Relaxed point defects in Zr3MoN6 (Cmc21)

Each is one defect in a periodic cell, named by the atoms that it adds and removes. Nearby atoms may have rearranged, and its site needn't be the most stable one. Unless it was free, the lattice is the bulk crystal's, which may come from another functional.

One N vacancy (Mo8N47Zr24, net moment 1 μB), relaxed in r2SCAN:
79
Lattice="-8.5772 0 5.311 -17.1544 0 0 0 -10.9108 0" pbc="T T T"
Zr -12.831 -4.428 0.003
Zr -4.244 -4.397 0.002
Zr -8.653 -9.887 0.095
Zr -5.962 -1.003 0.24
Zr -15.471 -6.476 0.273
Zr -10.183 -6.515 0.252
Zr -1.648 -6.514 0.287
Zr -6.895 -6.406 0.302
Zr -14.531 -1.064 0.274
Zr -11.208 -1.086 0.279
Zr -2.624 -1.051 0.285
Mo -12.86 -8.709 0.424
Mo -4.312 -8.712 0.427
Mo -8.566 -3.262 0.441
Mo -17.146 -3.259 0.457
N -17.117 -7.793 1.115
N -12.907 -10.425 1.176
N -4.318 -10.438 1.172
N -8.53 -7.807 1.182
N -17.141 -4.992 1.202
N -8.55 -4.985 1.207
N -12.862 -2.329 1.214
N -4.291 -2.303 1.213
N -11.447 -7.997 1.321
N -5.706 -7.959 1.313
N -2.902 -7.971 1.327
N -14.26 -7.94 1.345
N -7.177 -2.494 1.332
N -15.784 -10.733 1.449
N -18.541 -2.506 1.357
N -15.755 -2.514 1.362
N -9.97 -2.534 1.354
N -18.546 -10.7 1.479
N -10.003 -10.747 1.493
N -7.217 -10.728 1.49
N -11.444 -5.275 1.458
N -14.232 -5.238 1.48
N -5.647 -5.203 1.485
N -2.886 -5.246 1.47
Zr -21.417 -6.488 2.647
Zr -12.849 -6.482 2.659
Zr -8.581 -1.067 2.68
Zr -17.155 -1.011 2.667
Zr -14.604 -9.766 2.834
Zr -19.76 -9.865 2.947
Zr -11.229 -9.873 2.939
Zr -5.958 -9.889 2.925
Zr -18.784 -4.444 2.942
Zr -10.227 -4.42 2.932
Zr -6.895 -4.402 2.949
Mo -17.134 -7.674 2.983
Zr -15.481 -4.432 2.955
Mo -8.56 -7.656 3.075
Mo -21.437 -2.205 3.09
Mo -12.869 -2.186 3.097
N -8.544 -5.93 3.825
N -21.435 -0.484 3.835
N -12.844 -0.472 3.841
N -21.418 -8.588 3.856
N -12.939 -8.576 3.856
N -17.021 -5.952 3.885
N -17.146 -3.106 3.88
N -8.569 -3.128 3.887
N -18.419 -8.443 3.994
N -9.974 -8.397 3.96
N -7.173 -8.409 3.979
N -20.043 -2.969 3.997
N -22.835 -2.937 4.011
N -14.277 -2.905 4.009
N -11.474 -2.949 4.002
N -22.795 -5.661 4.126
N -20.017 -5.694 4.116
N -11.441 -5.663 4.126
N -14.19 -5.644 4.143
N -18.555 -0.22 4.141
N -9.973 -0.198 4.132
N -7.187 -0.212 4.124
N -15.77 -0.001 4.14
Zr -8.586 -9.87 5.292
